Relaxed crystal structures

ZnSnAs2 (I-42d), relaxed in HSEsol:
{"group": "I-42d", "cell": {"a": 5.825, "c": 11.667}, "sites": [["Zn", "4a", 0, 0, 0], ["Sn", "4b", 0, 0, 0.5], ["As", "8d", 0.2288, 0.25, 0.125]]}

Zn7Sn8BiAs16 (I-4), relaxed in HSEsol:
{"group": "I-4", "cell": {"a": 8.345, "c": 23.64}, "sites": [["Zn", "2a", 0, 0, 0], ["Zn", "2b", 0, 0, 0.5], ["Zn", "2c", 0, 0.5, 0.25], ["Zn", "8g", 0.2367, 0.2521, 0.1215], ["Sn", "4e", 0, 0, 0.2489], ["Sn", "4f", 0, 0.5, 0.504], ["Sn", "8g", 0.2422, 0.7432, 0.1224], ["Bi", "2d", 0, 0.5, 0.75], ["As", "8g", 0.008, 0.7638, 0.9366], ["As", "8g", 0.0103, 0.2631, 0.1881], ["As", "8g", 0.0129, 0.2323, 0.678], ["As", "8g", 0.0127, 0.7553, 0.4409]]}

CaZn7Sn8As16 (I-4), relaxed in HSEsol:
{"group": "I-4", "cell": {"a": 8.327, "c": 23.504}, "sites": [["Ca", "2a", 0, 0, 0], ["Zn", "2b", 0, 0, 0.5], ["Zn", "2c", 0, 0.5, 0.25], ["Zn", "2d", 0, 0.5, 0.75], ["Zn", "8g", 0.2408, 0.2462, 0.3723], ["Sn", "4e", 0, 0, 0.2453], ["Sn", "4f", 0, 0.5, 0.5021], ["Sn", "8g", 0.2425, 0.2434, 0.6273], ["As", "8g", 0.0078, 0.7362, 0.1862], ["As", "8g", 0.01, 0.24, 0.4385], ["As", "8g", 0.0102, 0.261, 0.9283], ["As", "8g", 0.0121, 0.7465, 0.6912]]}

CaSnAs2 (I-42d), relaxed in HSEsol:
{"group": "I-42d", "cell": {"a": 6.997, "c": 9.382}, "sites": [["Ca", "4a", 0, 0, 0], ["Sn", "4b", 0, 0, 0.5], ["As", "8d", 0.2905, 0.25, 0.125]]}

CaZn7Sn8As16 (I-4), relaxed in r2SCAN:
{"group": "I-4", "cell": {"a": 8.379, "c": 23.764}, "sites": [["Ca", "2a", 0, 0, 0], ["Zn", "2b", 0, 0, 0.5], ["Zn", "2c", 0, 0.5, 0.25], ["Zn", "2d", 0, 0.5, 0.75], ["Zn", "8g", 0.2411, 0.2457, 0.3723], ["Sn", "4e", 0, 0, 0.2453], ["Sn", "4f", 0, 0.5, 0.5023], ["Sn", "8g", 0.2427, 0.2434, 0.6273], ["As", "8g", 0.0092, 0.735, 0.1862], ["As", "8g", 0.0113, 0.2388, 0.4385], ["As", "8g", 0.0111, 0.26, 0.9283], ["As", "8g", 0.0129, 0.7456, 0.6913]]}

HgZn7Sn8As16 (I-4), relaxed in HSEsol:
{"group": "I-4", "cell": {"a": 8.284, "c": 23.356}, "sites": [["Hg", "2a", 0, 0, 0], ["Zn", "2b", 0, 0, 0.5], ["Zn", "2c", 0, 0.5, 0.25], ["Zn", "2d", 0, 0.5, 0.75], ["Zn", "8g", 0.2447, 0.2485, 0.3735], ["Sn", "4e", 0, 0, 0.248], ["Sn", "4f", 0, 0.5, 0.5004], ["Sn", "8g", 0.2471, 0.2478, 0.6257], ["As", "8g", 0.009, 0.7381, 0.1869], ["As", "8g", 0.0099, 0.2396, 0.4379], ["As", "8g", 0.0106, 0.7424, 0.689], ["As", "8g", 0.0121, 0.25, 0.9336]]}

CdZn7Sn8As16 (I-4), relaxed in HSEsol:
{"group": "I-4", "cell": {"a": 8.284, "c": 23.357}, "sites": [["Cd", "2a", 0, 0, 0], ["Zn", "2b", 0, 0, 0.5], ["Zn", "2c", 0, 0.5, 0.25], ["Zn", "2d", 0, 0.5, 0.75], ["Zn", "8g", 0.2453, 0.2482, 0.3736], ["Sn", "4e", 0, 0, 0.248], ["Sn", "4f", 0, 0.5, 0.5005], ["Sn", "8g", 0.247, 0.2475, 0.6258], ["As", "8g", 0.0092, 0.7381, 0.1869], ["As", "8g", 0.0102, 0.2396, 0.4379], ["As", "8g", 0.0114, 0.25, 0.9336], ["As", "8g", 0.0106, 0.7425, 0.6891]]}

MgZn7Sn8As16 (I-4), relaxed in HSEsol:
{"group": "I-4", "cell": {"a": 8.275, "c": 23.355}, "sites": [["Mg", "2a", 0, 0, 0], ["Zn", "2b", 0, 0, 0.5], ["Zn", "2c", 0, 0.5, 0.25], ["Zn", "2d", 0, 0.5, 0.75], ["Zn", "8g", 0.2471, 0.2482, 0.374], ["Sn", "4e", 0, 0, 0.2482], ["Sn", "4f", 0, 0.5, 0.5005], ["Sn", "8g", 0.2472, 0.2474, 0.6258], ["As", "8g", 0.0101, 0.2479, 0.9343], ["As", "8g", 0.0096, 0.7383, 0.187], ["As", "8g", 0.0105, 0.2396, 0.4378], ["As", "8g", 0.0108, 0.7422, 0.6889]]}

Zn7AlSn8As16 (I-4), relaxed in HSEsol:
{"group": "I-4", "cell": {"a": 8.263, "c": 23.411}, "sites": [["Zn", "2a", 0, 0, 0], ["Zn", "2b", 0, 0, 0.5], ["Zn", "2c", 0, 0.5, 0.25], ["Zn", "8g", 0.2479, 0.2482, 0.6246], ["Al", "2d", 0, 0.5, 0.75], ["Sn", "4e", 0, 0, 0.2516], ["Sn", "4f", 0, 0.5, 0.0015], ["Sn", "8g", 0.2475, 0.7521, 0.6241], ["As", "8g", 0.0104, 0.7393, 0.8128], ["As", "8g", 0.0113, 0.2369, 0.0633], ["As", "8g", 0.0108, 0.7382, 0.3129], ["As", "8g", 0.0121, 0.24, 0.5614]]}

CuZn7Sn8As16 (I-4), relaxed in HSEsol:
{"group": "I-4", "cell": {"a": 8.185, "c": 23.406}, "sites": [["Cu", "2a", 0, 0, 0], ["Zn", "2b", 0, 0, 0.5], ["Zn", "2c", 0, 0.5, 0.25], ["Zn", "2d", 0, 0.5, 0.75], ["Zn", "8g", 0.248, 0.2499, 0.1243], ["Sn", "4e", 0, 0, 0.2502], ["Sn", "4f", 0, 0.5, 0.0011], ["Sn", "8g", 0.247, 0.7503, 0.1242], ["As", "8g", 0.0104, 0.24, 0.5624], ["As", "8g", 0.0111, 0.7386, 0.3128], ["As", "8g", 0.011, 0.7391, 0.8127], ["As", "8g", 0.0119, 0.2309, 0.0607]]}

Zn7Sn8BiAs16 (P1), relaxed in HSEsol:
{"group": "P1", "cell": {"a": 8.294, "b": 8.303, "c": 13.078, "alpha": 72.23, "beta": 72.6, "gamma": 89.2}, "sites": [["Zn", "1a", 0, 0, 0], ["Zn", "1a", 0.5052, 0.5043, -0.0028], ["Zn", "1a", 0.753, 0.2538, 0.4992], ["Zn", "1a", 0.1335, 0.1371, 0.2435], ["Zn", "1a", 0.6458, 0.6362, 0.2444], ["Zn", "1a", 0.3726, 0.8789, 0.7457], ["Zn", "1a", 0.8643, 0.34, 0.7635], ["Sn", "1a", 0.7415, 0.7572, 0.4978], ["Sn", "1a", 0.2583, 0.255, 0.5011], ["Sn", "1a", 0.4888, 0.9979, 0.0057], ["Sn", "1a", 0.009, 0.5114, 0.991], ["Sn", "1a", 0.1264, 0.625, 0.2474], ["Sn", "1a", 0.6576, 0.1471, 0.2383], ["Sn", "1a", 0.8623, 0.8746, 0.7563], ["Sn", "1a", 0.375, 0.3765, 0.7497], ["Bi", "1a", 0.1932, 0.7767, 0.4885], ["As", "1a", 0.0767, 0.8298, 0.8704], ["As", "1a", 0.0575, 0.2989, 0.8758], ["As", "1a", 0.7021, 0.934, 0.1227], ["As", "1a", 0.1723, 0.9459, 0.1292], ["As", "1a", 0.8411, 0.0772, 0.3749], ["As", "1a", 0.8106, 0.5527, 0.376], ["As", "1a", 0.4576, 0.1769, 0.6252], ["As", "1a", 0.9341, 0.1907, 0.6225], ["As", "1a", 0.3392, 0.5671, 0.3649], ["As", "1a", 0.339, 0.1031, 0.3492], ["As", "1a", 0.8776, 0.6442, 0.6587], ["As", "1a", 0.4173, 0.6996, 0.6194], ["As", "1a", 0.5681, 0.3131, 0.8808], ["As", "1a", 0.5438, 0.8049, 0.8772], ["As", "1a", 0.2048, 0.4329, 0.118], ["As", "1a", 0.6941, 0.4645, 0.1155]]}
